Relaxed structures from a DFT study of a regular Zn-O bond near the interface of amorphous Al2O3 on amorphous InGa3Zn2O8

They can include metastable forms and reference structures, such as a clean host or a free molecule. Learned potentials proposed many of the starting structures, and made any amorphous part.

A reaction's end (Al52Ga30H2In10O158Zn20), relaxed in r2SCAN:
272
Lattice="11 0 0 0 11 0 0 0 25.3497" pbc="T T T"
H 7.652 10.286 0.045
Ga 8.325 3.926 0.152
O 0.268 9.87 0.278
In 2.507 3.867 0.428
O 7.851 8.847 0.625
Zn 3.598 0.667 0.68
O 5.501 7.125 0.746
Ga 5.481 5.189 0.998
Ga 3.43 7.306 1.013
Ga 9.62 8.986 0.976
Zn 8.009 1.013 1.117
O 5.746 3.2 1.213
O 3.621 5.424 1.228
O 8.948 5.36 1.222
O 1.51 7.701 1.197
In 10.988 6.148 1.256
O 8.947 2.736 1.556
O 2.976 2.274 1.694
Zn 10.938 2.828 1.722
O 3.295 10.092 1.723
O 0.351 0.955 1.778
Zn 1.447 9.67 1.89
O 9.045 10.549 2.11
O 6.406 0.453 2.153
O 0.712 4.437 2.373
O 9.907 7.72 2.384
Ga 5.949 2.125 2.66
O 5.976 5.487 2.831
Zn 8.307 6.394 2.784
O 3.912 7.803 2.802
Ga 10.32 0.318 3.223
Zn 8.689 3.672 3.235
O 7.278 7.912 3.327
In 7.286 9.956 3.34
Ga 5.602 7.266 3.37
Ga 2.778 1.994 3.473
Ga 3.825 9.822 3.452
O 0.404 9.783 3.612
O 4.598 2.537 3.911
O 7.266 2.495 3.922
Zn 4.746 4.576 3.948
O 0.992 6.692 3.919
Ga 10.745 8.025 4.006
O 2.847 0.322 4.125
Ga 1.242 4.793 4.112
O 9.995 1.852 4.255
O 8.75 5.205 4.308
O 5.423 9.746 4.342
Zn 2.827 7.11 4.393
O 1.706 2.918 4.597
O 3.084 5.164 4.732
O 8.652 10.668 4.859
O 2.951 8.914 5.065
Ga 8.278 1.512 5.17
O 5.074 7.2 5.186
Zn 1.61 10.339 5.158
Ga 5.459 2.442 5.604
O 5.891 4.248 5.652
O 10.059 7.987 5.676
Zn 10.7 2.872 5.858
O 0.503 4.677 5.861
Ga 4.636 8.867 5.977
O 6.635 1.127 6.087
In 7.817 4.959 6.201
O 8.746 2.836 6.486
Zn 4.795 5.843 6.454
In 2.421 3.859 6.566
Zn 10.742 6.302 6.639
In 9.097 9.574 6.658
O 0.511 10.302 6.679
O 4.021 2.431 6.765
O 4.54 10.454 6.988
O 7.065 9.152 7.177
O 0.95 2.432 7.448
Ga 6.319 10.814 7.401
O 9.17 5.717 7.5
O 1.331 7.051 7.485
O 6.313 6.004 7.668
Zn 1.499 0.559 7.779
O 3.624 5.086 7.783
O 4.209 8.055 7.809
Ga 0.822 8.742 7.752
O 8.807 0.238 8.066
Ga 4.437 1.925 8.478
In 8.044 2.223 8.481
O 10.089 8.867 8.475
O 6.127 1.188 8.691
Zn 2.878 6.713 8.722
Ga 3.855 9.794 8.674
In 6.178 7.825 8.778
O 3.154 0.732 8.911
O 2.003 9.567 8.851
Ga 5.451 4.831 8.969
O 7.124 3.991 9.108
Ga 0.368 2.729 9.213
Zn 8.759 5.132 9.274
O 9.654 3.224 9.536
O 5.507 9.727 9.605
O 0.235 0.863 9.702
O 4.503 3.298 9.688
O 1.608 3.953 9.821
Ga 9.578 10.914 9.765
Ga 9.505 7.907 9.926
O 4.861 6.305 9.978
O 7.779 7.324 9.985
Zn 1.895 0.04 10.365
O 10.066 6.23 10.37
Zn 6.311 0.252 10.561
O 8.215 1.004 10.554
O 2.095 6.932 10.619
Ga 3.072 3.351 10.832
O 9.801 9.475 10.99
In 0.742 5.394 11.194
O 3.004 9.796 11.284
O 2.442 1.744 11.499
In 9.16 2.594 11.67
Zn 7.852 6.314 11.741
Ga 4.444 6.369 11.777
Ga 2.199 8.295 11.89
O 5.316 1.029 12.045
O 3.524 4.681 12.048
O 0 3.535 12.062
O 8.206 4.461 12.128
O 6.09 6.902 12.42
Zn 3.675 0.163 12.498
O 10.289 1.049 12.806
Ga 1.064 1.542 12.774
Ga 9.862 9.121 12.845
O 3.504 7.488 12.972
O 8.518 7.841 12.968
O 0.64 8.345 12.993
O 0.664 5.658 13.296
Ga 6.187 1.867 13.393
O 1.972 0.046 13.475
Ga 6.757 8.247 13.537
O 8.033 2.111 13.608
O 5.992 3.68 13.66
Al 0.161 4.068 13.837
Zn 4.111 4.131 13.767
Al 7.834 4.096 13.818
O 6.586 10.044 13.767
O 1.379 2.788 14.031
Al 0.725 7.08 14.276
O 9.721 10.028 14.439
Ga 9.454 0.945 14.574
O 9.541 4.025 14.583
O 7.512 5.614 14.782
Al 3.767 7.52 14.812
O 4.219 5.717 15.002
O 5.531 1.368 15.107
O 5.787 7.626 15.086
O 3.407 9.321 15.085
Al 2.037 10.484 15.12
O 2.117 6.835 15.271
O 10.36 7.296 15.335
Al 6.498 10.852 15.304
O 3.323 3.442 15.508
Al 5.893 5.801 15.614
Al 8.797 6.505 15.714
Al 1.516 2.519 15.807
Al 2.558 5.151 15.847
O 8.088 0.383 15.906
O 10.573 1.914 15.871
O 0.854 4.308 15.858
Al 9.982 9.01 15.949
O 2.337 0.96 16.031
O 0.716 9.673 16.027
O 8.296 8.226 16.081
Al 4.83 2.707 16.156
Al 9.861 3.577 16.368
O 5.861 4.136 16.469
O 5.779 9.818 16.511
Al 6.627 8.226 16.733
Al 4.112 9.378 16.731
O 8.163 2.886 16.948
O 9.05 5.198 16.921
O 4.115 7.663 17.007
O 6.738 6.385 17.171
Al 7.38 4.436 17.353
Al 8.051 1.224 17.471
O 2.662 5.317 17.595
O 2.965 10.216 17.649
O 4.396 1.958 17.651
O 1.638 2.585 17.758
Al 1.214 9.647 17.759
Al 2.771 1.043 17.908
Al 2.945 6.992 18.137
O 10.271 9.142 18.093
O 10.418 3.49 18.181
O 1.486 7.979 18.214
O 6.625 0.632 18.324
Al 1.285 4.355 18.331
O 9.452 0.837 18.482
Al 0.017 1.823 18.527
O 6.938 8.557 18.458
O 0.986 0.233 18.577
O 0.218 5.755 18.572
Al 9.561 5.08 18.935
Al 7.339 6.853 18.926
Al 10.844 7.461 18.935
O 7.602 4.799 19.075
O 9.088 6.886 19.071
Al 5.223 1.576 19.203
Al 9.545 10.267 19.344
Al 6.465 10.081 19.375
O 4.812 9.369 19.642
O 3.482 0.964 19.665
O 3.545 6.822 19.769
O 6.051 2.925 20.116
O 1.973 4.263 20.06
O 6.05 6.462 20.087
O 0.561 1.917 20.244
O 8.049 10.095 20.227
Al 1.076 0.171 20.479
Al 6.231 4.712 20.504
O 5.785 0.478 20.61
Al 4.992 7.852 20.637
O 2.2 9.772 20.592
O 9.894 4.713 20.655
O 0.282 7.532 20.654
Al 3.887 10.502 20.677
Al 3.023 5.519 20.812
O 10.526 10.34 20.779
Al 1.396 3.049 21.24
O 4.449 4.624 21.376
Al 6.65 1.828 21.483
Al 0.132 5.863 21.512
Al 1.817 8.179 21.526
O 6.326 8.615 21.621
O 1.883 6.275 21.918
O 3.675 8.222 21.885
Al 7.685 9.601 21.894
O 8.341 2.376 21.957
O 7.266 4.883 22.008
Al 8.963 4.247 22.122
O 2.769 2.447 22.248
O 1.092 0.418 22.283
O 0.518 3.999 22.399
O 4.013 10.924 22.502
Al 4.196 3.415 22.646
Al 10.707 10.199 22.602
O 9.854 6.081 22.713
O 7.17 0.165 22.814
O 5.691 2.504 22.823
O 9.157 9.097 22.773
O 0.894 8.841 23.036
Al 2.574 0.822 23.053
Al 6.617 5.755 23.408
O 5.067 6.428 23.42
Al 8.508 1.401 23.452
Al 4.29 7.952 23.487
Al 9.308 7.477 23.556
Al 5.468 10.814 23.572
O 10.011 0.516 23.891
O 9.346 3.853 23.919
O 7.638 7.071 23.996
Al 0.104 3.968 24.071
O 5.505 9.143 24.194
O 4.083 3.541 24.408
O 2.959 8.024 24.646
O 2.142 0.558 24.708
Al 5.731 2.644 24.746
O 7.573 2.143 24.795
O 6.637 4.628 24.834
Al 1.132 8.367 24.774
O 5.117 0.936 24.873
O 0.982 5.155 25.014
O 10.364 7.647 24.988
H 7.53 10.974 25.039
O 0.534 2.594 25.109
Al 6.613 8.05 25.1
Al 0.436 0.738 25.243

A reaction's end (Al52Ga30H2In10O158Zn20), relaxed in r2SCAN:
272
Lattice="11 0 0 0 11 0 0 0 25.3497" pbc="T T T"
H 7.726 9.882 0.129
Ga 8.303 3.914 0.154
O 0.251 9.897 0.258
In 2.481 3.895 0.446
O 7.783 8.926 0.436
Zn 3.568 0.7 0.689
O 5.553 7.187 0.933
Zn 7.991 0.951 1.022
Ga 5.471 5.209 1.025
Ga 3.368 7.34 1.035
Ga 9.616 8.996 0.993
O 5.702 3.22 1.226
O 3.613 5.47 1.202
O 1.467 7.725 1.198
O 8.931 5.317 1.281
In 10.961 6.144 1.262
O 8.909 2.687 1.546
O 2.939 2.295 1.701
Zn 10.899 2.825 1.725
O 3.279 10.114 1.714
O 0.304 0.946 1.754
Zn 1.425 9.732 1.873
O 6.438 0.461 2.149
O 9.031 10.424 2.183
O 0.716 4.43 2.362
O 9.868 7.701 2.373
Ga 5.966 2.132 2.652
Zn 8.281 6.388 2.839
O 3.844 7.833 2.813
O 5.975 5.47 2.853
Ga 10.298 0.304 3.214
Zn 8.667 3.68 3.201
Ga 5.578 7.284 3.236
O 7.253 7.951 3.264
Ga 3.79 9.831 3.45
In 7.263 9.991 3.42
Ga 2.779 2.009 3.483
O 0.402 9.78 3.609
O 4.601 2.533 3.908
O 7.257 2.51 3.939
O 0.981 6.693 3.903
Zn 4.753 4.583 3.984
Ga 10.734 8.028 3.988
O 2.81 0.329 4.114
Ga 1.235 4.797 4.107
O 9.996 1.843 4.244
O 8.75 5.189 4.323
Zn 2.815 7.115 4.419
O 5.387 9.8 4.35
O 1.698 2.924 4.605
O 3.074 5.166 4.732
O 8.646 10.686 4.905
O 5.07 7.22 5.118
O 2.93 8.925 5.081
Ga 8.287 1.533 5.179
Zn 1.587 10.344 5.16
Ga 5.458 2.443 5.602
O 5.887 4.248 5.676
O 10.049 7.99 5.66
Zn 10.717 2.871 5.841
O 0.503 4.685 5.859
Ga 4.632 8.87 5.956
O 6.644 1.144 6.104
In 7.819 4.954 6.215
Zn 4.81 5.898 6.432
O 8.767 2.84 6.495
In 2.427 3.873 6.563
Zn 10.739 6.312 6.626
In 9.113 9.577 6.677
O 0.508 10.302 6.694
O 4.013 2.426 6.758
O 4.544 10.454 6.985
O 7.076 9.159 7.18
O 0.954 2.438 7.448
Ga 6.321 10.815 7.395
O 9.177 5.726 7.506
O 1.346 7.046 7.465
O 6.322 6.025 7.653
Zn 1.504 0.567 7.772
O 3.653 5.099 7.764
O 4.219 8.05 7.789
Ga 0.838 8.733 7.752
O 8.821 0.235 8.091
Ga 4.436 1.921 8.469
In 8.042 2.218 8.478
O 10.104 8.836 8.467
O 6.125 1.18 8.697
Zn 2.888 6.714 8.715
Ga 3.86 9.788 8.662
In 6.186 7.832 8.773
O 3.152 0.728 8.904
Ga 5.439 4.837 8.934
O 2.015 9.551 8.858
O 7.118 3.996 9.069
Ga 0.366 2.731 9.209
Zn 8.76 5.126 9.27
O 9.65 3.222 9.54
O 5.5 9.72 9.61
O 0.239 0.869 9.715
O 4.502 3.3 9.673
O 1.608 3.956 9.816
Ga 9.579 10.929 9.791
Ga 9.508 7.904 9.923
O 4.861 6.306 9.967
O 7.779 7.336 9.991
Zn 1.899 0.034 10.359
O 10.05 6.224 10.391
Zn 6.305 0.247 10.561
O 8.207 1.008 10.569
O 2.085 6.932 10.607
Ga 3.077 3.351 10.822
O 9.807 9.474 10.989
In 0.741 5.392 11.19
O 3.005 9.795 11.288
O 2.449 1.746 11.493
In 9.162 2.596 11.673
Zn 7.869 6.311 11.735
Ga 4.46 6.362 11.768
Ga 2.204 8.288 11.88
O 5.317 1.028 12.047
O 3.533 4.678 12.04
O 0.006 3.529 12.063
O 8.203 4.454 12.13
O 6.102 6.891 12.419
Zn 3.672 0.168 12.494
O 10.29 1.046 12.804
Ga 1.063 1.547 12.76
Ga 9.87 9.118 12.844
O 3.511 7.478 12.959
O 8.528 7.835 12.971
O 0.647 8.343 12.991
O 0.668 5.655 13.293
Ga 6.191 1.864 13.392
O 1.968 0.05 13.467
Ga 6.766 8.241 13.532
O 8.036 2.109 13.615
O 5.994 3.675 13.666
Al 0.168 4.066 13.838
Zn 4.112 4.125 13.759
Al 7.836 4.09 13.821
O 6.593 10.037 13.764
O 1.384 2.783 14.027
Al 0.73 7.078 14.271
O 9.726 10.024 14.44
Ga 9.46 0.941 14.571
O 9.546 4.024 14.582
O 7.516 5.606 14.787
Al 3.772 7.512 14.796
O 4.223 5.711 14.997
O 5.535 1.362 15.108
O 5.792 7.621 15.082
O 3.411 9.315 15.07
Al 2.04 10.48 15.107
O 2.124 6.83 15.264
O 10.369 7.29 15.336
Al 6.504 10.848 15.299
O 3.326 3.437 15.505
Al 5.895 5.796 15.612
Al 8.806 6.499 15.71
Al 1.523 2.514 15.8
O 0.855 4.305 15.847
Al 2.559 5.145 15.839
O 8.093 0.378 15.904
O 10.579 1.909 15.873
O 2.346 0.952 16.025
Al 9.987 9.005 15.95
O 0.725 9.665 16.018
O 8.301 8.218 16.076
Al 4.835 2.704 16.154
Al 9.87 3.577 16.366
O 5.863 4.134 16.472
O 5.786 9.815 16.509
Al 6.632 8.222 16.726
Al 4.118 9.371 16.712
O 8.168 2.884 16.942
O 9.058 5.196 16.922
O 4.124 7.658 17.001
O 6.741 6.381 17.173
Al 7.386 4.435 17.349
Al 8.058 1.223 17.464
O 2.662 5.31 17.587
O 2.98 10.204 17.645
O 4.4 1.958 17.652
O 1.644 2.581 17.747
Al 1.226 9.635 17.746
Al 2.777 1.035 17.896
Al 2.952 6.985 18.126
O 10.272 9.134 18.08
O 10.42 3.482 18.18
O 1.487 7.962 18.193
O 6.631 0.642 18.325
Al 1.303 4.34 18.342
O 9.455 0.825 18.475
Al 0.02 1.813 18.512
O 6.949 8.559 18.452
O 1.001 0.227 18.552
O 0.23 5.731 18.613
Al 9.563 5.061 18.948
Al 7.349 6.854 18.917
Al 10.849 7.451 18.925
O 7.603 4.786 19.075
O 9.095 6.872 19.064
Al 5.223 1.585 19.207
Al 9.544 10.255 19.34
Al 6.475 10.091 19.36
O 3.479 0.959 19.661
O 4.836 9.367 19.66
O 3.565 6.808 19.751
O 6.026 2.939 20.142
O 2.014 4.239 20.061
O 6.07 6.463 20.091
O 0.573 1.91 20.223
O 8.046 10.085 20.234
Al 1.108 0.158 20.444
Al 6.25 4.718 20.51
O 5.787 0.485 20.609
O 0.28 7.538 20.638
Al 5.003 7.846 20.634
O 2.225 9.743 20.57
O 9.862 4.691 20.677
Al 3.899 10.508 20.672
Al 3.027 5.525 20.811
O 10.55 10.338 20.75
Al 1.394 3.035 21.238
Al 6.641 1.826 21.511
O 4.471 4.713 21.468
Al 0.12 5.861 21.499
Al 1.801 8.169 21.516
O 6.323 8.58 21.664
O 1.871 6.268 21.898
O 3.674 8.156 21.884
Al 7.67 9.594 21.904
O 8.326 2.328 22.022
O 7.266 4.868 22.024
Al 8.947 4.148 22.133
O 1.149 0.403 22.229
O 2.777 2.454 22.238
O 0.513 3.983 22.394
O 4.015 10.91 22.503
Al 10.727 10.233 22.572
Al 4.181 3.428 22.656
O 9.92 6.134 22.724
O 7.132 0.14 22.836
O 5.647 2.487 22.824
O 9.162 9.132 22.765
Al 2.587 0.834 23.043
O 0.885 8.843 23.028
Al 6.673 5.76 23.429
Al 9.347 7.514 23.54
Al 4.254 8.063 23.503
Al 8.457 1.292 23.556
Al 5.453 10.868 23.6
O 5.247 6.67 23.712
O 10.106 0.573 23.787
O 9.341 3.936 23.934
O 7.718 7.049 24.02
Al 0.095 4.011 24.068
O 5.457 9.221 24.236
O 4.065 3.592 24.409
O 2.13 0.592 24.693
O 7.509 2.256 24.749
O 2.933 8.064 24.661
Al 5.703 2.684 24.76
Al 1.101 8.394 24.78
O 5.094 0.979 24.898
O 6.611 4.676 24.866
O 0.979 5.198 25.009
O 10.332 7.684 25.017
Al 6.478 7.938 24.977
H 8.221 0.009 25.081
O 0.521 2.635 25.117
Al 0.416 0.77 25.205

A reaction's end (Al52Ga30H2In10O158Zn20), relaxed in r2SCAN:
272
Lattice="11 0 0 0 11 0 0 0 25.3497" pbc="T T T"
H 7.649 10.288 0.044
Ga 8.325 3.926 0.152
O 0.269 9.87 0.279
In 2.508 3.868 0.427
O 7.852 8.846 0.623
Zn 3.597 0.668 0.681
O 5.502 7.124 0.745
Ga 5.482 5.189 0.998
Ga 3.431 7.306 1.013
Ga 9.621 8.986 0.976
Zn 8.01 1.013 1.119
O 5.746 3.2 1.213
O 3.622 5.424 1.228
O 8.948 5.361 1.222
O 1.511 7.7 1.197
In 10.988 6.148 1.256
O 8.947 2.737 1.556
O 2.976 2.274 1.694
Zn 10.939 2.829 1.721
O 3.295 10.093 1.724
O 0.351 0.955 1.778
Zn 1.448 9.669 1.89
O 9.044 10.549 2.111
O 6.406 0.454 2.153
O 0.711 4.438 2.373
O 9.907 7.721 2.383
Ga 5.949 2.126 2.66
O 5.976 5.487 2.83
Zn 8.307 6.394 2.784
O 3.913 7.803 2.802
Ga 10.321 0.318 3.223
Zn 8.69 3.671 3.236
O 7.278 7.913 3.326
In 7.286 9.957 3.34
Ga 5.602 7.265 3.37
Ga 2.778 1.995 3.474
Ga 3.825 9.823 3.452
O 0.404 9.784 3.612
O 4.599 2.537 3.911
O 7.266 2.495 3.922
Zn 4.746 4.576 3.948
O 0.992 6.692 3.919
Ga 10.745 8.025 4.006
O 2.847 0.322 4.125
Ga 1.243 4.794 4.112
O 9.995 1.852 4.256
O 8.75 5.206 4.308
O 5.423 9.747 4.343
Zn 2.827 7.11 4.393
O 1.707 2.919 4.598
O 3.084 5.164 4.732
O 8.652 10.668 4.859
O 2.951 8.914 5.065
Ga 8.278 1.512 5.171
O 5.075 7.2 5.186
Zn 1.61 10.338 5.159
Ga 5.459 2.442 5.605
O 5.891 4.248 5.652
O 10.059 7.988 5.676
Zn 10.701 2.873 5.858
O 0.503 4.677 5.861
Ga 4.637 8.867 5.978
O 6.635 1.127 6.087
In 7.817 4.96 6.201
O 8.747 2.836 6.487
Zn 4.795 5.843 6.454
In 2.421 3.86 6.566
Zn 10.742 6.302 6.639
In 9.096 9.574 6.659
O 0.512 10.303 6.679
O 4.021 2.432 6.765
O 4.54 10.455 6.988
O 7.064 9.152 7.176
O 0.95 2.432 7.448
Ga 6.319 10.814 7.402
O 9.17 5.718 7.5
O 1.331 7.052 7.485
O 6.313 6.004 7.668
Zn 1.5 0.56 7.778
O 3.624 5.087 7.783
O 4.209 8.055 7.809
Ga 0.822 8.742 7.752
O 8.806 0.238 8.067
Ga 4.436 1.926 8.478
In 8.044 2.224 8.481
O 10.089 8.868 8.475
O 6.127 1.189 8.691
Zn 2.878 6.713 8.722
Ga 3.855 9.794 8.674
In 6.178 7.824 8.778
O 3.154 0.732 8.911
O 2.004 9.566 8.852
Ga 5.451 4.832 8.969
O 7.124 3.991 9.108
Ga 0.367 2.729 9.213
Zn 8.759 5.133 9.274
O 9.653 3.224 9.536
O 5.507 9.728 9.604
O 0.235 0.863 9.702
O 4.503 3.298 9.688
O 1.608 3.953 9.821
Ga 9.577 10.915 9.765
Ga 9.505 7.908 9.926
O 4.861 6.305 9.978
O 7.78 7.323 9.985
Zn 1.894 0.04 10.365
O 10.067 6.23 10.368
Zn 6.31 0.252 10.562
O 8.214 1.005 10.554
O 2.096 6.932 10.62
Ga 3.072 3.351 10.832
O 9.8 9.476 10.99
In 0.742 5.395 11.194
O 3.005 9.796 11.284
O 2.442 1.744 11.499
In 9.16 2.595 11.67
Zn 7.851 6.314 11.741
Ga 4.443 6.369 11.776
Ga 2.199 8.296 11.89
O 5.315 1.03 12.045
O 3.523 4.681 12.048
O 0 3.535 12.061
O 8.206 4.461 12.128
O 6.089 6.903 12.419
Zn 3.674 0.164 12.498
O 10.289 1.049 12.806
Ga 1.063 1.542 12.774
Ga 9.861 9.121 12.845
O 3.503 7.488 12.973
O 8.517 7.841 12.968
O 0.64 8.345 12.992
O 0.664 5.658 13.296
Ga 6.186 1.868 13.392
O 1.971 0.046 13.475
Ga 6.756 8.248 13.537
O 8.032 2.112 13.608
O 5.991 3.68 13.66
Al 0.16 4.068 13.835
Zn 4.111 4.131 13.767
Al 7.833 4.096 13.818
O 6.585 10.045 13.766
O 1.378 2.789 14.031
Al 0.725 7.08 14.275
O 9.721 10.029 14.439
Ga 9.454 0.945 14.574
O 9.541 4.026 14.583
O 7.511 5.614 14.782
Al 3.767 7.52 14.813
O 4.219 5.717 15.002
O 5.53 1.368 15.106
O 5.787 7.626 15.086
O 3.407 9.321 15.085
Al 2.037 10.484 15.12
O 2.117 6.835 15.271
O 10.36 7.296 15.334
Al 6.497 10.852 15.304
O 3.322 3.442 15.508
Al 5.893 5.801 15.613
Al 8.796 6.505 15.714
Al 1.516 2.52 15.807
Al 2.557 5.151 15.847
O 8.088 0.384 15.906
O 10.572 1.914 15.871
O 0.854 4.308 15.859
Al 9.981 9.01 15.949
O 2.337 0.961 16.031
O 0.715 9.673 16.027
O 8.296 8.226 16.081
Al 4.83 2.708 16.156
Al 9.861 3.577 16.368
O 5.86 4.137 16.469
O 5.779 9.818 16.511
Al 6.627 8.226 16.733
Al 4.112 9.378 16.731
O 8.163 2.886 16.948
O 9.05 5.198 16.921
O 4.114 7.663 17.007
O 6.738 6.385 17.171
Al 7.379 4.437 17.353
Al 8.051 1.224 17.47
O 2.662 5.317 17.595
O 2.965 10.216 17.649
O 4.396 1.958 17.651
O 1.638 2.585 17.758
Al 1.213 9.647 17.759
Al 2.771 1.043 17.908
Al 2.944 6.993 18.137
O 10.271 9.142 18.094
O 10.417 3.49 18.182
O 1.486 7.979 18.214
O 6.625 0.632 18.324
Al 1.285 4.355 18.331
O 9.452 0.837 18.482
Al 0.016 1.823 18.527
O 6.938 8.557 18.458
O 0.986 0.233 18.577
O 0.218 5.755 18.572
Al 9.561 5.08 18.935
Al 7.339 6.853 18.925
Al 10.844 7.461 18.935
O 7.602 4.798 19.075
O 9.088 6.886 19.071
Al 5.223 1.576 19.202
Al 9.545 10.268 19.344
Al 6.465 10.08 19.376
O 4.812 9.369 19.642
O 3.482 0.965 19.665
O 3.545 6.822 19.769
O 6.052 2.925 20.116
O 1.973 4.263 20.059
O 6.051 6.462 20.087
O 0.561 1.917 20.244
O 8.049 10.096 20.227
Al 1.076 0.171 20.479
Al 6.232 4.711 20.504
O 5.785 0.478 20.61
Al 4.992 7.852 20.636
O 2.2 9.772 20.592
O 9.894 4.713 20.655
O 0.282 7.532 20.654
Al 3.887 10.502 20.677
Al 3.023 5.519 20.811
O 10.526 10.34 20.779
Al 1.396 3.049 21.24
O 4.449 4.624 21.376
Al 6.65 1.828 21.483
Al 0.132 5.863 21.512
Al 1.817 8.179 21.526
O 6.326 8.616 21.62
O 1.883 6.274 21.918
O 3.675 8.222 21.884
Al 7.685 9.601 21.894
O 8.342 2.376 21.956
O 7.266 4.883 22.007
Al 8.964 4.247 22.122
O 2.769 2.447 22.248
O 1.091 0.418 22.283
O 0.518 3.998 22.399
O 4.013 10.924 22.502
Al 4.196 3.415 22.646
Al 10.707 10.199 22.602
O 9.854 6.08 22.714
O 7.17 0.166 22.813
O 5.692 2.504 22.823
O 9.157 9.096 22.773
O 0.894 8.841 23.036
Al 2.574 0.822 23.053
Al 6.617 5.755 23.407
O 5.067 6.427 23.419
Al 8.509 1.403 23.452
Al 4.29 7.951 23.487
Al 9.308 7.477 23.556
Al 5.468 10.814 23.572
O 10.011 0.516 23.891
O 9.346 3.851 23.919
O 7.638 7.071 23.995
Al 0.104 3.968 24.071
O 5.506 9.143 24.193
O 4.083 3.541 24.408
O 2.96 8.024 24.646
O 2.142 0.557 24.708
Al 5.731 2.643 24.746
O 7.574 2.141 24.796
O 6.638 4.627 24.833
Al 1.132 8.367 24.774
O 5.116 0.936 24.872
O 0.982 5.155 25.014
O 10.365 7.647 24.988
H 7.52 10.974 25.038
O 0.534 2.593 25.108
Al 6.614 8.05 25.099
Al 0.436 0.738 25.243
